Relaxed surfaces of Zr6SiB11 (P-62m)

Miller indices refer to the conventional cell with roughly a = 5.6 Å, c = 7.2 Å. A slab's termination, or an adsorbate's site, needn't be the most stable one. Unless it was free, the lattice is the bulk crystal's, which may come from another functional.

A (0001) slab (22 B, 2 Si and 12 Zr atoms), relaxed in r2SCAN with the first 18 atoms held:
36
Lattice="5.5765 0 0 -2.7882 4.8294 0 0 0 27.5469" pbc="T T F"
Zr 3.687 0 11.002
Zr 0.944 1.636 11.002
Zr -1.844 3.193 11.002
Si 0 0 12.85
B 1.999 0 12.85
B 2.788 1.61 12.85
B -0.999 1.731 12.85
B 1.789 3.098 12.85
B 0 3.22 12.85
Zr 3.687 0 14.697
Zr 0.944 1.636 14.697
Zr -1.844 3.193 14.697
B 0 0 16.448
B 1.853 0 16.448
B -0.927 1.605 16.448
B 2.788 1.61 16.448
B 0 3.22 16.448
B 1.861 3.224 16.448
Zr 3.717 0 7.573
Zr 0.93 1.611 7.573
Zr -1.858 3.219 7.573
B 0 0 9.238
B 1.858 0 9.242
B -0.929 1.609 9.242
B 2.788 1.61 9.239
B 0 3.22 9.239
B 1.859 3.221 9.242
Zr 3.717 0 18.203
Zr 0.93 1.611 18.203
Zr -1.858 3.219 18.203
B 1.985 0 19.91
B 2.788 1.61 19.879
B -0.993 1.719 19.91
B 1.796 3.11 19.91
B 0 3.22 19.879
Si 0 0 20.379

A (11-22) slab (55 B, 5 Si and 30 Zr atoms), relaxed in r2SCAN with the first 26 atoms held:
90
Lattice="9.1048 0 0 0 9.6587 0 0 0 24.6064" pbc="T T F"
B 5.689 0 10.494
B 1.137 1.61 10.494
B 5.689 3.22 10.494
Si 1.137 4.829 10.494
B 5.689 6.439 10.494
B 1.137 8.049 10.494
B 0.041 1.731 11.908
B 0.041 7.928 11.908
B 4.554 0 11.959
B 4.549 3.224 11.966
B 4.549 6.435 11.966
B 9.018 4.829 12.074
Zr 2.047 0 12.337
Zr 6.495 1.636 12.313
Zr 6.523 4.829 12.277
Zr 6.495 8.023 12.313
Zr 2.019 3.193 12.372
Zr 2.019 6.465 12.372
Si 8.534 0 12.698
B 3.982 1.61 12.698
B 8.534 3.22 12.698
B 3.982 4.829 12.698
B 8.534 6.439 12.698
B 3.982 8.049 12.698
B 7.439 3.098 14.112
B 7.439 6.561 14.112
B 3.651 1.765 7.632
B 3.651 7.894 7.632
B 8.063 3.229 7.733
B 3.546 4.829 7.74
B 8.063 6.429 7.733
B 8.049 0 7.751
Si 2.86 0 7.91
Zr 0.874 4.829 7.896
Zr 5.516 0 7.98
Zr 0.811 1.646 7.961
Zr 5.47 3.25 7.989
Zr 5.47 6.409 7.989
Zr 0.811 8.013 7.961
B 7.442 1.618 8.249
B 2.942 3.244 8.204
B 7.467 4.829 8.225
B 2.942 6.415 8.204
B 7.442 8.041 8.249
B 1.773 3.111 9.681
B 1.773 6.548 9.681
B 1.669 0 9.815
B 6.266 1.614 9.769
B 6.269 4.829 9.772
B 6.266 8.045 9.769
Zr 8.239 0 10.128
Zr 3.711 1.607 10.163
Zr 8.209 3.192 10.161
Zr 3.757 4.829 10.174
Zr 8.209 6.467 10.161
Zr 3.711 8.051 10.163
B 2.843 1.606 14.194
B 2.852 4.829 14.187
B 2.843 8.052 14.194
B 7.317 0 14.313
Zr 0.315 1.638 14.528
Zr 4.786 3.187 14.474
Zr 0.33 4.829 14.496
Zr 4.786 6.472 14.474
Zr 0.315 8.021 14.528
Zr 4.827 0 14.571
B 2.282 0 14.932
B 6.81 1.605 14.937
B 2.269 3.226 14.9
B 2.269 6.433 14.9
B 6.81 8.054 14.937
Si 6.796 4.829 14.955
B 1.096 0 16.429
B 5.654 1.719 16.384
B 1.091 3.226 16.435
B 1.091 6.433 16.435
B 5.654 7.94 16.384
Zr 7.714 0 16.723
Zr 3.045 1.658 16.679
Zr 3.091 4.829 16.685
B 5.567 4.829 16.674
Zr 3.045 8 16.679
Zr 7.694 3.18 16.759
Zr 7.694 6.478 16.759
B 0.479 1.608 16.935
B 0.459 4.829 16.933
B 0.479 8.051 16.935
B 4.996 3.224 16.963
B 4.996 6.434 16.963
Si 5.109 0 17.459

A (30-34) slab (99 B, 9 Si and 54 Zr atoms), relaxed in r2SCAN:
162
Lattice="5.5765 0 0 0 28.972 0 0 0 24.7787" pbc="T T F"
Si 5.529 19.895 7.3
B 1.729 0.851 7.634
Zr 0.96 7.838 7.605
Zr 0.904 3.095 7.706
Zr 0.934 12.668 7.698
Zr 0.952 17.398 7.667
Zr 0.964 22.402 7.715
Zr 0.848 27.052 7.655
B 0.083 0.708 7.784
B 0.073 5.485 7.809
B 1.772 5.468 7.801
B 0.08 10.296 7.751
B 1.76 10.298 7.78
B 0.084 15.065 7.783
B 1.784 15.063 7.787
B 1.915 19.956 7.755
B 0.069 24.738 7.796
B 1.774 24.734 7.807
Si 2.865 28.438 8.426
B 4.561 9.193 8.495
Zr 3.68 6.696 8.725
B 2.781 9.164 8.678
B 2.783 13.934 8.724
B 4.656 13.935 8.736
Zr 3.74 16.331 8.698
B 2.79 18.785 8.698
B 2.792 23.617 8.745
B 4.656 23.615 8.744
Zr 3.733 1.993 8.795
B 2.764 4.332 8.757
B 4.645 4.337 8.753
Zr 3.713 11.557 8.773
B 4.603 18.713 8.769
Zr 3.689 21.252 8.815
Zr 3.73 25.963 8.777
B 4.819 28.508 8.767
B 1.793 17.797 9.885
B 0.007 3.25 10.016
B 1.853 3.254 10.013
B 1.986 8.083 9.956
Si 5.548 8.094 9.961
B 0 12.875 9.994
B 1.858 12.88 9.996
Zr 0.895 15.254 10.045
B 0.002 17.725 9.953
Zr 0.904 20.139 10.009
B 0.001 22.529 9.992
B 1.851 22.535 10.011
Zr 0.956 24.951 10.037
B 1.82 27.345 10.015
B 0.016 27.39 9.972
Zr 0.935 0.856 10.071
Zr 0.938 5.621 10.076
Zr 0.954 10.535 10.071
B 4.58 26.377 11.074
B 2.797 2.15 11.178
B 4.646 2.155 11.185
Zr 3.73 4.546 11.153
B 2.79 6.986 11.169
Zr 3.678 9.424 11.22
B 2.794 11.8 11.17
B 4.642 11.791 11.171
Zr 3.732 14.148 11.177
Si 2.797 16.627 11.158
B 4.784 16.638 11.163
Zr 3.727 19.091 11.171
B 2.785 21.449 11.185
B 4.64 21.457 11.185
Zr 3.689 23.826 11.164
B 2.796 26.306 11.155
Zr 3.728 28.723 11.187
B 4.578 6.903 11.262
B 1.796 5.994 12.318
B 0 1.077 12.401
B 1.864 1.079 12.394
Zr 0.903 3.45 12.391
B 5.571 5.903 12.4
Zr 0.94 8.339 12.425
B 1.855 10.728 12.389
B 5.57 10.728 12.389
Zr 0.94 13.116 12.354
B 5.571 15.552 12.379
Zr 0.903 18.006 12.388
B 0 20.379 12.377
B 1.864 20.377 12.385
Zr 0.948 22.743 12.399
B 1.999 25.214 12.389
Si 5.56 25.214 12.389
Zr 0.948 27.685 12.38
B 1.796 15.462 12.461
B 4.578 14.552 13.516
B 2.785 0.007 13.593
B 4.64 -0.001 13.594
Zr 3.727 2.364 13.607
Si 2.797 4.828 13.62
B 4.784 4.818 13.616
Zr 3.732 7.308 13.602
B 2.794 9.656 13.609
B 4.642 9.665 13.608
Zr 3.678 12.031 13.559
B 2.79 14.47 13.609
Zr 3.73 16.909 13.626
B 2.797 19.306 13.601
B 4.646 19.301 13.594
Zr 3.728 21.705 13.592
B 2.796 24.122 13.624
Zr 3.689 26.602 13.614
B 4.58 24.051 13.705
Zr 0.895 6.202 14.734
Zr 0.954 10.921 14.708
Zr 0.938 15.835 14.703
Zr 0.935 20.6 14.707
Zr 0.956 25.477 14.742
Zr 0.904 1.316 14.77
B 0.002 3.731 14.826
B 0 8.58 14.784
B 1.858 8.576 14.782
B 1.986 13.373 14.823
Si 5.548 13.362 14.818
B 0.007 18.206 14.762
B 1.853 18.202 14.765
B 0.016 23.037 14.806
B 1.82 23.083 14.763
B 0.001 27.899 14.786
B 1.851 27.893 14.768
B 1.793 3.659 14.893
Zr 3.689 0.203 15.964
B 4.603 2.742 16.01
B 4.656 7.521 16.042
Zr 3.713 9.898 16.006
B 2.764 17.123 16.021
B 4.645 17.119 16.026
Zr 3.733 19.463 15.983
B 4.819 21.92 16.012
Zr 3.73 24.465 16.002
B 2.792 26.81 16.034
B 4.656 26.812 16.034
B 2.79 2.671 16.081
Zr 3.74 5.125 16.081
B 2.783 7.522 16.055
B 2.781 12.292 16.101
Zr 3.68 14.76 16.053
B 4.561 12.263 16.284
Si 2.865 21.99 16.353
B 1.915 1.5 17.024
B 0.084 6.391 16.996
B 1.784 6.393 16.991
B 0.08 11.159 17.028
B 1.76 11.158 16.999
B 0.073 15.971 16.969
B 1.772 15.988 16.978
B 0.083 20.747 16.995
B 0.069 25.689 16.983
B 1.774 25.694 16.972
Zr 0.952 4.058 17.111
Zr 0.934 8.788 17.081
Zr 0.904 18.361 17.073
B 1.729 20.605 17.145
Zr 0.848 23.376 17.124
Zr 0.964 28.025 17.064
Zr 0.96 13.618 17.174
Si 5.529 1.561 17.479

A (10-11) slab (66 B, 6 Si and 36 Zr atoms), relaxed in r2SCAN with the first 40 atoms held:
108
Lattice="5.5765 0 0 0 17.3348 0 0 0 27.0346" pbc="T T F"
B 2.788 5.08 11.514
B 4.65 5.082 11.51
B 0 13.747 11.514
B 1.861 13.75 11.51
Zr 3.733 2.743 11.854
Zr 0.944 11.411 11.854
Si 2.788 0.297 12.182
B 4.787 0.297 12.182
Si 0 8.965 12.182
B 1.999 8.965 12.182
Zr 0.944 6.519 12.511
Zr 3.733 15.186 12.511
B 0 4.183 12.851
B 1.861 4.18 12.855
B 4.65 12.847 12.855
B 2.788 12.85 12.851
Zr 0.899 1.832 13.212
Zr 3.687 10.499 13.212
B 2.788 8.068 13.519
B 0 16.735 13.519
B 4.577 8 13.62
B 1.789 16.668 13.62
Zr 3.733 5.651 13.805
Zr 0.944 14.319 13.805
B 2.788 3.286 14.188
B 4.642 3.286 14.188
B 0 11.953 14.188
B 1.853 11.953 14.188
Zr 3.733 0.92 14.57
Zr 0.944 9.588 14.57
B 1.789 7.239 14.755
B 4.577 15.906 14.755
B 0 7.171 14.856
B 2.788 15.838 14.856
Zr 0.899 4.74 15.163
Zr 3.687 13.407 15.163
B 0 2.389 15.524
B 1.861 2.391 15.52
B 2.788 11.056 15.524
B 4.65 11.059 15.52
B 4.539 16.362 7.737
B 2.953 16.344 7.754
Si 5.543 3.048 7.888
Si 2.734 11.629 7.897
Zr 3.777 14.122 7.937
Zr 0.986 5.541 7.996
B 1.923 3.18 8.337
B 4.71 11.746 8.34
Zr 0.949 0.62 8.512
Zr 3.749 9.259 8.588
B 0.054 15.525 8.752
B 1.86 15.514 8.765
B 2.837 6.885 8.94
B 4.635 6.882 8.934
Zr 3.705 4.582 9.213
Zr 0.907 13.183 9.217
B 0.011 10.74 9.434
B 4.611 2.113 9.541
B 2.797 2.172 9.456
B 1.821 10.689 9.52
Zr 0.957 8.347 9.803
Zr 3.747 17.098 9.827
B 0.011 5.983 10.192
B 1.863 5.991 10.212
B 2.8 14.635 10.174
B 4.648 14.64 10.195
Zr 0.917 3.634 10.546
Zr 3.699 12.264 10.542
B 1.805 1.28 10.716
B 4.587 9.93 10.745
B 0.013 1.225 10.802
B 2.796 9.873 10.825
Zr 0.907 16.109 11.115
Zr 3.695 7.443 11.176
Zr 0.943 0.041 15.902
Zr 3.731 8.703 15.855
Si 2.763 6.256 16.22
B 4.778 6.273 16.224
B 1.992 14.915 16.23
Si 5.568 14.911 16.237
Zr 3.742 3.818 16.447
Zr 0.95 12.456 16.446
B 1.862 10.146 16.849
B 5.575 10.152 16.849
B 2.788 1.499 16.853
B 4.644 1.495 16.854
Zr 0.898 7.811 17.243
Zr 3.684 16.423 17.201
B 5.575 5.387 17.641
B 2.781 13.971 17.605
B 1.772 5.383 17.827
B 4.575 13.942 17.756
Zr 0.924 3.002 17.853
Zr 3.715 11.605 17.863
B 2.824 9.266 18.126
B 4.616 9.265 18.125
B 0.032 0.643 18.295
B 1.832 0.64 18.281
Zr 3.751 6.806 18.53
Zr 0.976 15.463 18.592
B 2.869 4.407 18.708
B 4.555 4.405 18.681
B 0.076 12.993 18.714
B 1.77 12.995 18.684
Zr 0.934 10.722 19.045
Zr 3.717 2.107 19.097
B 2.923 17.165 19.317
B 4.498 17.174 19.303

A (10-10) slab (33 B, 3 Si and 18 Zr atoms), relaxed in r2SCAN with the first 18 atoms held:
54
Lattice="5.5765 0 0 0 7.1973 0 0 0 27.8829" pbc="T T F"
B 0 0 12.334
B 1.861 0 12.329
B 0 3.599 12.334
Zr 3.733 1.751 12.36
Zr 3.733 5.446 12.36
B 1.789 3.599 12.455
B 4.577 3.599 13.822
B 2.788 0 13.944
B 4.65 0 13.948
Zr 0.944 1.751 13.918
B 2.788 3.599 13.944
Zr 0.944 5.446 13.918
B 0 0 15.554
B 1.853 0 15.554
Zr 3.687 1.751 15.554
Si 0 3.599 15.554
B 1.999 3.599 15.554
Zr 3.687 5.446 15.554
Zr 0.908 1.696 7.485
Zr 0.908 5.502 7.485
B 2.803 0 7.605
B 4.613 0 7.604
B 2.924 3.599 7.643
B 4.567 3.599 7.617
B 1.777 3.599 8.902
Zr 3.733 1.738 9.037
B 0.019 3.599 9.031
Zr 3.733 5.46 9.037
B 0.008 0 9.122
B 1.847 0 9.126
B 2.777 0 10.735
B 4.646 0 10.735
Zr 0.898 1.748 10.718
Si 2.782 3.599 10.688
B 4.792 3.599 10.703
Zr 0.898 5.449 10.718
B 2.785 0 17.161
B 4.652 0 17.153
Zr 0.949 1.759 17.192
B 2.788 3.599 17.202
Zr 0.949 5.438 17.192
B 4.585 3.599 17.282
B 1.844 0 18.779
B 5.569 0 18.755
Zr 3.72 1.8 18.804
B 0.028 3.599 18.775
B 1.825 3.599 18.757
Zr 3.72 5.397 18.804
B 2.846 0 20.247
B 4.592 0 20.237
B 4.793 3.599 20.274
Zr 0.854 1.744 20.401
Zr 0.854 5.453 20.401
Si 2.859 3.599 20.734

A (11-23) slab (66 B, 6 Si and 36 Zr atoms), relaxed in r2SCAN with the first 45 atoms held:
108
Lattice="9.6587 0 0 4.8294 11.0349 0 0 0 25.7787" pbc="T T F"
B 3.22 4.694 10.88
B 6.439 4.694 10.88
B 9.659 4.694 10.88
Zr 3.193 7.234 11.004
Zr 6.465 7.234 11.004
Zr 9.659 7.268 10.975
B 6.561 9.913 11.137
B 12.757 9.913 11.137
B 9.659 9.753 11.274
Si 4.829 9.155 11.789
B 8.049 9.155 11.789
B 11.268 9.155 11.789
Zr 3.193 0.723 11.987
Zr 6.465 0.723 11.987
Zr 9.659 0.757 11.958
B 3.224 3.283 12.094
B 6.435 3.283 12.094
B 9.659 3.289 12.089
B 1.61 2.581 12.698
B 4.829 2.581 12.698
B 8.049 2.581 12.698
Zr 8.023 5.12 12.823
Zr 11.295 5.12 12.823
Zr 4.829 5.155 12.793
B 7.928 7.799 12.956
B 11.39 7.799 12.956
B 4.829 7.64 13.093
B 3.22 7.041 13.608
B 6.439 7.041 13.608
Si 9.659 7.041 13.608
Zr 6.465 9.644 13.806
Zr 12.852 9.644 13.806
Zr 9.659 9.679 13.776
B 1.605 1.17 13.912
B 4.829 1.176 13.907
B 8.054 1.17 13.912
B 3.22 0.467 14.517
B 6.439 0.467 14.517
B 9.659 0.467 14.517
Zr 3.193 3.007 14.642
Zr 6.465 3.007 14.642
Zr 9.659 3.041 14.612
B 3.098 5.686 14.774
B 6.561 5.686 14.774
B 9.659 5.526 14.911
B 1.722 3.278 7.786
B 7.936 3.278 7.786
Si 9.659 2.23 7.92
B 4.829 3.229 7.895
B 3.224 2.536 8.294
B 6.435 2.536 8.294
Zr 3.237 4.966 8.339
Zr 6.422 4.966 8.339
Zr 9.659 4.973 8.35
B 9.659 7.524 8.625
B 6.431 7.564 8.627
B 12.886 7.564 8.627
B 8.048 6.84 9.016
B 11.269 6.84 9.016
B 4.829 6.867 9.019
Zr 8.002 9.321 9.205
Zr 11.315 9.321 9.205
Zr 4.829 9.381 9.15
B 3.062 1.059 9.313
B 6.597 1.059 9.313
B 9.659 0.871 9.432
Si 4.829 0.24 9.716
B 1.605 0.261 9.924
B 8.054 0.261 9.924
Zr 1.605 2.835 10.201
Zr 8.054 2.835 10.201
Zr 4.829 2.864 10.213
B 4.829 5.409 10.278
B 8.047 5.401 10.274
B 11.27 5.401 10.274
B 8.059 4.913 15.45
B 11.258 4.913 15.45
Si 4.829 4.893 15.472
Zr 4.829 7.555 15.531
Zr 8.017 7.536 15.559
Zr 11.3 7.536 15.559
B 4.829 10.101 15.745
B 8.054 10.099 15.751
B 11.263 10.099 15.751
B 6.439 9.38 16.314
B 9.659 9.391 16.323
B 12.878 9.38 16.314
Zr 1.645 0.896 16.429
Zr 8.014 0.896 16.429
Zr 4.829 0.941 16.473
B 1.713 3.511 16.655
B 7.945 3.511 16.655
B 4.829 3.396 16.968
B 3.223 2.816 17.107
B 6.436 2.816 17.107
Zr 3.179 5.406 17.401
Zr 6.48 5.406 17.401
Zr 9.659 5.437 17.369
Si 9.659 2.77 17.603
B 6.434 7.92 17.558
B 9.659 7.925 17.556
B 12.884 7.92 17.558
B 4.829 7.258 17.967
B 8.053 7.262 17.964
B 11.265 7.262 17.964
Zr 4.829 9.69 18.137
Zr 8.046 9.677 18.152
Zr 11.272 9.677 18.152

A (10-12) slab (44 B, 4 Si and 24 Zr atoms), relaxed in r2SCAN with the first 30 atoms held:
72
Lattice="5.5765 0 0 0 12.0454 0 0 0 26.9845" pbc="T T F"
Zr 0.944 4.035 11.285
Zr 3.733 10.115 11.363
B 2.788 0.428 11.79
B 4.642 0.428 11.79
Si 0 6.451 11.79
B 1.999 6.451 11.79
Zr 3.733 2.786 12.216
Zr 0.944 8.867 12.294
B 1.861 11.186 12.749
B 4.577 5.063 12.824
B 2.788 5.16 12.751
B 0 11.183 12.751
Zr 0.899 1.474 13.194
Zr 3.687 7.555 13.271
B 1.789 3.966 13.641
B 0 3.869 13.713
B 2.788 9.892 13.713
B 4.65 9.888 13.716
Zr 3.733 0.162 14.171
Zr 0.944 6.243 14.249
Si 2.788 2.578 14.675
B 4.787 2.578 14.675
B 0 8.601 14.675
B 1.853 8.601 14.675
Zr 0.944 10.959 15.102
Zr 3.733 4.994 15.179
B 0 1.287 15.637
B 2.788 7.31 15.637
B 4.65 7.314 15.634
B 1.789 1.19 15.71
Zr 3.734 3.439 7.652
B 2.875 5.621 8.168
B 4.587 5.619 8.176
Zr 0.941 2.047 8.539
Zr 3.748 7.918 8.527
Si 2.745 10.395 8.624
B 0.02 4.333 8.863
B 1.865 4.334 8.876
B 4.702 10.361 9.087
Zr 0.961 6.682 9.341
Zr 3.76 0.707 9.453
B 0.013 9.056 9.796
B 2.798 3.018 9.874
B 4.656 3.019 9.875
B 1.823 8.983 9.86
Zr 3.689 5.347 10.414
Zr 0.907 11.427 10.395
B 0.011 1.719 10.81
B 1.867 1.715 10.808
B 2.8 7.773 10.825
B 4.589 7.854 10.77
Zr 0.897 3.703 16.052
Zr 3.707 9.654 16.085
B 4.607 0.071 16.595
B 1.854 6.009 16.578
B 5.574 6.014 16.58
B 2.797 12.029 16.67
Zr 0.933 8.355 16.94
Zr 3.748 2.387 17.148
B 2.775 4.717 17.58
B 4.658 4.72 17.575
B 1.985 10.69 17.556
Si 5.532 10.794 17.909
Zr 0.973 1.186 17.983
Zr 3.695 7.047 18.037
B 0.08 3.433 18.302
B 1.79 3.438 18.296
B 2.758 9.283 18.383
B 4.549 9.187 18.514
Zr 0.924 5.744 18.894
B 1.74 8.009 19.13
B 0.066 7.998 19.157

A (10-13) slab (55 B, 5 Si and 30 Zr atoms), relaxed in r2SCAN with the first 38 atoms held:
90
Lattice="5.5765 0 0 2.7882 16.1773 0 0 0 26.7305" pbc="T T F"
B 5.576 15.054 11.217
B 7.43 15.054 11.217
Zr 0.944 2.516 11.364
B 4.577 6.354 11.521
B 2.788 6.245 11.575
Zr 6.476 9.95 11.797
B 2.788 13.613 11.933
B 4.65 13.617 11.931
Zr 3.733 1.121 12.057
B 1.999 4.803 12.291
Si 5.576 4.803 12.291
Zr 3.733 8.485 12.525
B 5.576 12.171 12.649
B 7.438 12.167 12.651
Zr 3.687 15.833 12.785
B 2.788 3.361 13.007
B 4.577 3.253 13.061
Zr 6.521 7.09 13.218
B 2.788 10.729 13.365
B 4.642 10.729 13.365
Zr 6.521 14.368 13.513
B 5.576 1.92 13.723
B 1.789 2.028 13.669
Zr 3.687 5.625 13.946
B 1.861 9.292 14.079
B 5.576 9.288 14.081
Zr 3.733 12.973 14.205
Si 2.788 0.478 14.44
B 4.787 0.478 14.44
Zr 0.944 4.16 14.674
B 2.788 7.846 14.798
B 4.65 7.842 14.8
Zr 6.476 11.508 14.933
B 4.577 15.105 15.21
B 2.788 15.214 15.156
Zr 3.733 2.765 15.367
B 1.853 6.404 15.514
B 5.576 6.404 15.514
Zr 3.724 2.533 7.692
Zr 0.932 1.061 8.304
B 2.869 4.611 8.572
B 4.585 4.603 8.575
B 4.522 12.05 9.026
B 2.841 12.063 8.994
Zr 6.504 15.781 8.95
B 1.867 3.225 9.058
B 5.583 3.223 9.051
Zr 3.762 6.771 9.306
B 7.319 10.805 9.446
B 5.532 10.682 9.571
Zr 3.715 14.235 9.694
B 2.793 1.753 9.802
B 4.645 1.752 9.804
Si 2.735 9.142 9.797
Zr 0.961 5.45 9.916
B 4.764 9.17 10.144
Zr 6.478 12.822 10.324
B 1.861 0.312 10.485
B 5.574 0.308 10.481
Zr 3.688 3.95 10.74
B 5.582 7.711 10.795
B 1.82 7.617 10.857
Zr 3.716 11.374 11.178
Zr 3.703 10.051 15.662
B 5.583 13.745 15.937
B 7.394 13.842 15.874
Zr 0.901 1.334 15.994
B 2.791 4.966 16.246
B 4.655 4.967 16.246
Zr 6.479 8.624 16.299
B 4.759 12.291 16.58
Zr 6.539 16.013 16.816
B 1.865 3.529 16.939
B 5.583 3.531 16.942
Si 2.732 12.324 16.933
Zr 3.705 7.185 17.073
B 5.546 10.795 17.208
B 7.312 10.659 17.283
Zr 3.764 14.687 17.422
B 2.81 2.065 17.705
B 4.651 2.063 17.691
Zr 6.533 5.749 17.775
B 2.744 9.328 17.866
B 4.567 9.464 17.862
B 1.801 0.683 18.153
B 5.661 0.678 18.159
Zr 3.728 4.267 18.425
B 1.925 7.935 18.462
Si 5.573 8.038 18.917
Zr 0.945 2.727 19.053
